Relaxed point defects in Zr17TaN36Zn17 (Cm)

Each is one defect in a periodic cell, named by the atoms that it adds and removes. Nearby atoms may have rearranged, and its site needn't be the most stable one. Unless it was free, the lattice is the bulk crystal's, which may come from another functional.

One interstitial H atom (HN36TaZn17Zr17), relaxed in r2SCAN with the lattice free:
72
Lattice="0 -9.801 0 8.5165 4.9005 0.0031 8.5204 14.7015 10.5365" pbc="T T T"
Zr 3.801 -6.536 0.003
Zr 0.955 -4.901 0.007
Zr 3.801 -3.267 0.003
N 2.849 -4.901 0.973
N 5.69 -3.273 0.971
N 2.846 -1.631 0.97
N 8.525 -1.644 0.979
N 5.684 -0.001 0.982
N 2.846 1.629 0.97
N 8.525 1.642 0.979
N 5.69 3.271 0.971
N 8.525 4.9 0.994
H 8.515 4.9 2.018
Zn 2.82 -4.901 2.906
Zn 5.69 -3.266 2.904
Zn 2.867 -1.594 2.906
Zn 8.488 -1.648 2.911
Zn 5.693 -0.001 2.935
Zn 2.867 1.593 2.906
Zn 8.488 1.647 2.911
Zn 5.69 3.264 2.904
N 4.757 -1.646 3.921
N 7.585 -0.001 3.915
N 4.757 1.644 3.921
N 10.406 1.646 3.885
N 4.752 4.9 3.892
N 10.406 8.153 3.885
N 7.507 3.277 3.986
N 10.522 4.9 3.98
N 7.507 6.522 3.986
Zr 9.495 3.281 5.137
Ta 6.756 4.9 5.117
Zr 9.495 6.518 5.137
Zr 6.647 1.652 5.313
Zr 12.312 4.9 5.31
Zr 6.647 8.147 5.313
Zr 12.349 8.177 5.27
Zr 9.469 9.8 5.289
Zr 12.349 11.423 5.27
N 8.553 1.651 6.238
N 11.356 3.243 6.241
N 5.74 3.372 6.211
N 8.425 4.9 6.178
N 5.74 6.427 6.211
N 11.356 6.556 6.241
N 8.553 8.149 6.238
N 11.377 9.8 6.241
N 5.71 -0.001 6.278
Zn 8.519 4.9 8.125
Zn 14.209 8.182 8.147
Zn 14.209 11.418 8.147
Zn 11.364 6.541 8.162
Zn 8.528 8.165 8.161
Zn 11.362 9.8 8.171
Zn 8.528 11.436 8.161
Zn 11.364 13.059 8.162
Zn 14.212 14.701 8.196
N 7.588 3.278 9.165
N 10.404 4.9 9.161
N 7.588 6.521 9.165
N 13.263 6.541 9.172
N 10.419 8.168 9.181
N 7.589 9.8 9.183
N 13.259 9.8 9.176
N 10.419 11.432 9.181
N 13.263 13.059 9.172
Zr 9.494 6.554 10.508
Zr 15.134 9.8 10.506
Zr 9.494 13.047 10.508
Zr 15.155 13.067 10.536
Zr 12.323 14.701 10.53
Zr 15.155 16.334 10.536
